Relaxed surfaces of Zn3Mg5Se16 (R-3)

Miller indices refer to the conventional cell with roughly a = 9.1 Å, c = 22.2 Å. A slab's termination, or an adsorbate's site, needn't be the most stable one. Unless it was free, the lattice is the bulk crystal's, which may come from another functional.

A (01-12) slab (10 Mg, 32 Se and 6 Zn atoms), relaxed in r2SCAN with the first 24 atoms held:
48
Lattice="9.0632 0 0 0 9.065 0 0 0 25.3525" pbc="T T F"
Se 5.495 0 10.413
Se 0.042 0.978 10.428
Se 0.976 4.533 10.404
Se 4.486 5.518 10.425
Zn 2.267 2.266 11.094
Mg 6.798 2.266 11.094
Zn 2.267 6.799 11.094
Mg 6.798 6.799 11.094
Se 3.558 0 11.783
Se 4.492 3.555 11.759
Se 8.101 4.533 11.775
Se 0.047 8.08 11.762
Se 6.756 1.278 13.634
Se 1.325 2.263 13.569
Se 2.27 5.86 13.578
Se 5.819 6.837 13.636
Mg 0.002 0 14.298
Zn 4.533 0 14.298
Mg 0.002 4.533 14.298
Mg 4.533 4.533 14.298
Se 3.247 2.228 14.96
Se 6.797 3.205 15.018
Se 7.742 6.802 15.027
Se 2.311 7.787 14.962
Se 5.73 6.696 7.041
Se 6.71 1.212 7.066
Se 1.215 2.19 7.114
Se 2.076 5.689 7.116
Mg 8.912 0.01 8.007
Mg 4.396 4.579 7.987
Mg 4.573 8.915 7.987
Zn 0.118 4.303 8.079
Se 6.808 3.193 8.409
Se 7.676 6.69 8.433
Se 3.157 2.195 8.498
Se 2.182 7.654 8.473
Se 5.403 9.038 16.911
Se 8.913 0.857 16.981
Se 0.915 4.435 16.953
Se 4.564 5.47 16.996
Zn 6.505 2.287 17.303
Mg 2.282 2.101 17.388
Zn 6.967 6.45 17.355
Mg 2.134 6.861 17.407
Se 4.492 3.472 18.311
Se 7.985 4.328 18.274
Se 8.86 7.917 18.292
Se 3.474 8.994 18.317

A (2-1-16) slab (20 Mg, 64 Se and 12 Zn atoms), relaxed in r2SCAN with the first 48 atoms held:
96
Lattice="12.8186 0 0 -6.408 14.3328 0 0 0 28.458" pbc="T T F"
Se 0.664 0.272 11.909
Se 7.141 0.3 11.86
Se 2.518 7.474 11.893
Se 8.936 7.47 11.881
Se 8.948 3.785 12.046
Se 2.542 3.806 12.131
Se 0.723 10.922 12.102
Se 7.076 10.983 12.129
Mg 0.003 2.865 12.401
Mg 6.412 2.865 12.401
Mg -3.201 10.032 12.401
Zn 3.208 10.032 12.401
Se 10.282 1.925 12.671
Se -0.661 9.081 12.673
Se 5.692 9.142 12.7
Se 3.876 1.946 12.756
Se 5.683 5.431 12.941
Se -0.659 5.459 12.892
Se -2.52 12.594 12.92
Se 3.898 12.59 12.909
Zn 3.208 5.732 13.834
Mg 9.617 5.732 13.834
Mg 0.004 12.898 13.834
Zn 6.413 12.898 13.834
Se 0.733 6.033 14.726
Se 2.528 13.203 14.747
Se 7.075 6.005 14.775
Se -3.89 13.207 14.759
Se 2.54 9.518 14.912
Se 0.723 2.322 14.968
Se 7.076 2.383 14.995
Se -3.866 9.539 14.997
Zn 3.208 1.432 15.267
Mg 9.617 1.432 15.267
Mg 0.004 8.598 15.267
Mg 6.413 8.598 15.267
Se 12.158 0.481 15.539
Se 3.874 7.658 15.537
Se 5.692 0.542 15.566
Se -2.532 7.678 15.622
Se 3.898 3.99 15.775
Se 10.299 3.994 15.786
Se -0.725 11.164 15.807
Se 5.752 11.192 15.758
Mg 0.004 4.298 16.7
Zn 6.413 4.298 16.7
Zn -3.2 11.465 16.7
Mg 3.209 11.465 16.7
Se 5.623 8.437 7.051
Se -0.992 8.47 7.107
Mg 3.466 8.673 8.436
Zn -2.946 8.734 8.542
Se 0.599 8.936 8.843
Se 7.154 8.952 8.834
Se -3.94 12.553 9.087
Se 2.514 12.556 9.187
Mg 6.48 11.549 9.663
Mg 0.066 11.574 9.674
Se -2.529 10.792 9.853
Se 3.891 10.756 9.908
Se -2.481 6.84 10.044
Se 5.651 14.135 10.04
Se -0.684 14.151 9.985
Se 3.883 6.756 10.059
Mg 6.343 7.381 10.92
Zn -0.121 7.523 10.875
Mg -3.171 14.236 11.041
Zn 3.273 14.147 11.104
Se 8.86 4.505 17.636
Se 0.706 11.624 17.611
Se 7.182 11.641 17.575
Se 2.49 4.448 17.662
Se 2.583 0.97 17.81
Se 8.944 0.983 17.858
Mg 3.156 6.988 17.947
Zn 9.578 6.979 17.884
Se 7.083 7.853 17.934
Se 0.568 7.933 17.982
Mg -6.207 14.1 18.11
Mg 0.181 14.109 18.107
Se -2.492 13.396 18.32
Se 3.908 13.437 18.387
Se 5.66 6.012 18.488
Se -0.883 6.115 18.536
Se -2.603 9.518 18.725
Se 3.823 9.499 18.683
Zn -0.106 10.121 19.449
Mg 6.358 10.053 19.521
Zn 2.995 12.389 20.427
Se 2.371 10.028 20.505
Mg -3.367 12.391 20.535
Se -4.003 9.921 20.622
Se -5.751 13.627 20.711
Se 0.765 13.572 20.718
Se -0.743 11.787 21.259
Se 5.479 11.897 21.262
